Relaxed structures from a DFT study of the aqueous equilibrium [ScF4(H2O)2]⁻ + F⁻ ⇌ [ScF5(H2O)]²⁻ + H2O

They can include metastable forms and fragments. Learned potentials proposed many of the starting structures.

A dissolved species (5 F, 2 H, 1 O and 1 Sc atoms, charge -2, singlet), relaxed in B3LYP-D4 in a continuum of water:
9
pbc="F F F"
Sc -0.038 0.745 0.068
F 1.595 0.829 1.255
F 1.158 0.737 -1.554
F -0.355 2.7 0.145
F -1.148 0.233 1.672
F -1.635 0.407 -1.122
O 0.343 -1.576 -0.016
H 0.396 -1.967 -0.903
H -0.317 -2.108 0.456

A dissolved species (5 F and 1 Sc atoms, charge -2, singlet), relaxed in B3LYP-D4 in a continuum of water:
6
pbc="F F F"
Sc 0 0 0
F -0.99 -1.502 -0.907
F 1.716 -0.847 -0.466
F 0.989 1.506 0.903
F -0.837 1.287 -1.234
F -0.878 -0.444 1.704

A dissolved species (5 F, 2 H, 1 O and 1 Sc atoms, charge -2, singlet), relaxed in B3LYP-D4 in a continuum of water:
9
pbc="F F F"
Sc -0.076 0.724 -0.176
F -1.679 0.029 -1.179
F 1.118 0.112 -1.688
F 1.544 0.92 1.004
F -0.149 2.592 -0.836
F -1.257 1.106 1.42
O -0.002 -1.494 0.607
H -0.376 -2.158 0.006
H 0.876 -1.832 0.843

A dissolved species (5 F, 2 H, 1 O and 1 Sc atoms, charge -2, singlet), relaxed in B3LYP-D4 in a continuum of water:
9
pbc="F F F"
Sc -0.703 -0.071 0.249
F -0.106 -0.601 2.105
F -0.42 -1.971 -0.358
F -1.049 0.476 -1.667
F -2.631 -0.227 0.683
F -0.473 1.867 0.75
O 1.588 0.102 -0.261
H 1.884 0.966 -0.588
H 1.911 -0.54 -0.913

A dissolved species with 12 outer waters (5 F, 26 H, 13 O and 1 Sc atoms, charge -2, singlet), relaxed in B3LYP-D4 in a continuum of water:
45
pbc="F F F"
Sc 0.787 0.425 0.833
F 2.679 0.401 1.509
F 1.468 0.79 -1.052
F 0.545 2.365 1.205
F 0.125 -0.141 2.673
F -1.131 0.285 0.155
O 0.983 -1.737 0.32
H 0.691 -2.032 -0.582
H 0.646 -2.419 0.958
O -4.37 0.568 -2.106
H -3.964 1.187 -1.445
H -4.597 1.126 -2.865
O -1.58 3.706 -2.05
H -1.069 2.951 -2.448
H -2.114 4.059 -2.777
O 2.427 -0.836 -2.926
H 2.169 -0.216 -2.203
H 3.249 -1.251 -2.622
O -3.039 2.136 -0.279
H -2.567 2.762 -0.877
H -2.346 1.48 -0.035
O 3.92 -1.663 2.548
H 3.498 -0.884 2.102
H 3.99 -2.338 1.856
O -0.202 1.565 -3.016
H 0.463 1.375 -2.316
H -0.834 0.817 -2.914
O -2.034 -1.728 2.713
H -2.341 -1.796 3.629
H -1.299 -1.07 2.737
O -1.821 -0.586 -2.255
H -2.761 -0.312 -2.349
H -1.587 -0.315 -1.334
O 1.555 -2.053 3.981
H 2.437 -1.993 3.547
H 1.057 -1.299 3.594
O 0.058 -3.531 2.159
H -0.794 -3.076 2.343
H 0.645 -3.183 2.871
O 2.476 4.183 1.408
H 1.744 3.525 1.326
H 2.071 5.031 1.175
O 0.27 -2.447 -2.217
H 1.019 -1.938 -2.605
H -0.522 -1.891 -2.373

A dissolved species with 12 outer waters (5 F, 26 H, 13 O and 1 Sc atoms, charge -2, singlet), relaxed in B3LYP-D4 in a continuum of water:
45
pbc="F F F"
Sc 0.131 0.792 -0.525
F 2.108 0.836 -0.026
F 0.609 0.664 -2.467
F 0.02 2.802 -0.601
F -0.353 0.82 1.455
F -1.841 0.583 -0.982
O 0.262 -1.389 -0.384
H 0.961 -1.939 -0.822
H -0.4 -1.998 0.045
O -2.085 3.859 0.735
H -2.505 4.45 0.093
H -1.317 3.481 0.252
O -3.518 -0.962 0.439
H -3.313 -0.618 1.34
H -2.961 -0.398 -0.144
O 4.355 0.933 -1.455
H 3.551 0.945 -0.882
H 5.014 0.437 -0.946
O 1.066 -0.652 3.206
H 1.839 -0.942 2.67
H 0.573 -0.059 2.593
O -1.59 -2.935 0.788
H -1.391 -2.842 1.747
H -2.352 -2.324 0.638
O 2.816 -0.606 -3.221
H 3.486 -0.114 -2.696
H 1.976 -0.124 -3.018
O 3.152 -1.167 1.418
H 2.79 -0.451 0.845
H 2.972 -1.983 0.928
O -3.1 1.948 -2.879
H -3.935 2.262 -2.5
H -2.675 1.423 -2.158
O 2.183 -2.768 -1.705
H 2.95 -3.024 -1.17
H 2.501 -2.019 -2.278
O -2.499 -0.026 2.859
H -2.129 -0.864 3.207
H -1.743 0.363 2.363
O -0.993 -2.374 3.441
H -0.925 -2.966 4.205
H -0.155 -1.838 3.423
O -1.085 3.918 -2.838
H -0.613 3.567 -2.054
H -1.838 3.295 -2.936

A dissolved species with 12 outer waters (5 F, 28 H, 14 O and 1 Sc atoms, charge -2, singlet), relaxed in B3LYP-D4 in a continuum of water:
48
pbc="F F F"
Sc -0.27 -0.189 1.27
F -0.692 -2.121 1.341
F 1.105 -0.217 2.71
F 1.211 -0.46 -0.091
F -1.497 0.147 -0.372
F -1.803 0.319 2.493
O -1.714 2.86 -0.685
O 0.184 2.012 1.283
H -2.302 2.949 0.098
H -1.642 1.886 -0.776
H -0.199 2.569 0.581
H 1.147 2.212 1.384
O 0.554 -2.617 -2.867
H 0.016 -3.135 -3.485
H 0.168 -1.704 -2.894
O 0.691 3.846 -1.635
H -0.222 3.625 -1.34
H 0.583 4.254 -2.507
O -4.189 0.259 -0.218
H -4.513 0.51 -1.096
H -3.216 0.154 -0.33
O 0.536 -3.804 -0.356
H 0.093 -3.18 0.264
H 0.527 -3.35 -1.232
O 2.784 1.875 1.991
H 3.339 1.638 1.209
H 2.407 1.03 2.313
O -3.392 2.337 1.546
H -3.883 1.743 0.94
H -2.779 1.711 1.991
O -2.383 -0.922 4.787
H -3.007 -0.349 5.256
H -2.185 -0.443 3.948
O 1.89 1.341 -1.929
H 1.599 0.757 -1.19
H 1.474 2.219 -1.77
O -0.451 -0.062 -2.871
H 0.366 0.469 -2.765
H -0.872 -0.012 -1.983
O -0.929 -6.108 -0.489
H -0.385 -5.28 -0.444
H -0.28 -6.827 -0.518
O 3.636 -1.467 0.226
H 2.694 -1.19 0.111
H 3.796 -2.112 -0.479
O 4.253 1.21 -0.297
H 4.2 0.237 -0.16
H 3.552 1.381 -0.963

A dissolved species with 12 outer waters (5 F, 28 H, 14 O and 1 Sc atoms, charge -2, singlet), relaxed in B3LYP-D4 in a continuum of water:
48
pbc="F F F"
Sc 0.492 -1.436 -0.651
F 1.052 -3.238 -1.292
F 2.06 -1.281 0.628
F 1.59 -0.486 -2.043
F -1.14 -1.427 -1.874
F -0.6 -2.227 0.843
O -0.292 0.607 -0.014
O 3.072 0.352 2.449
H 0.159 1.27 0.568
H -1.23 0.607 0.313
H 2.263 0.539 2.976
H 2.75 -0.281 1.765
O 2.522 -3.489 2.173
H 2.182 -4.202 1.59
H 2.369 -2.674 1.648
O -2.838 0.605 0.926
H -3.28 1.465 0.879
H -3.256 0.039 0.218
O -1.543 0.513 -3.704
H -1.117 1.283 -3.267
H -1.363 -0.23 -3.083
O -1.389 -0.798 2.921
H -2.004 -0.222 2.424
H -1.041 -1.39 2.209
O -0.279 2.456 -2.111
H -0.81 3.221 -1.845
H -0.35 1.819 -1.362
O 2.539 1.965 -1.79
H 2.278 1.015 -1.879
H 1.684 2.423 -1.917
O 1.445 -5.311 0.295
H 2.116 -5.875 -0.116
H 1.296 -4.576 -0.351
O 0.615 0.966 3.701
H -0.071 0.303 3.442
H 0.522 1.675 3.029
O -3.666 -0.996 -1.067
H -2.752 -1.235 -1.349
H -3.982 -0.405 -1.789
O 0.627 2.676 1.51
H 1.581 2.809 1.259
H 0.162 3.492 1.272
O 3.224 2.596 0.82
H 3.05 2.301 -0.108
H 3.277 1.772 1.364
O -4.23 0.698 -3.223
H -3.263 0.71 -3.449
H -4.432 1.602 -2.938
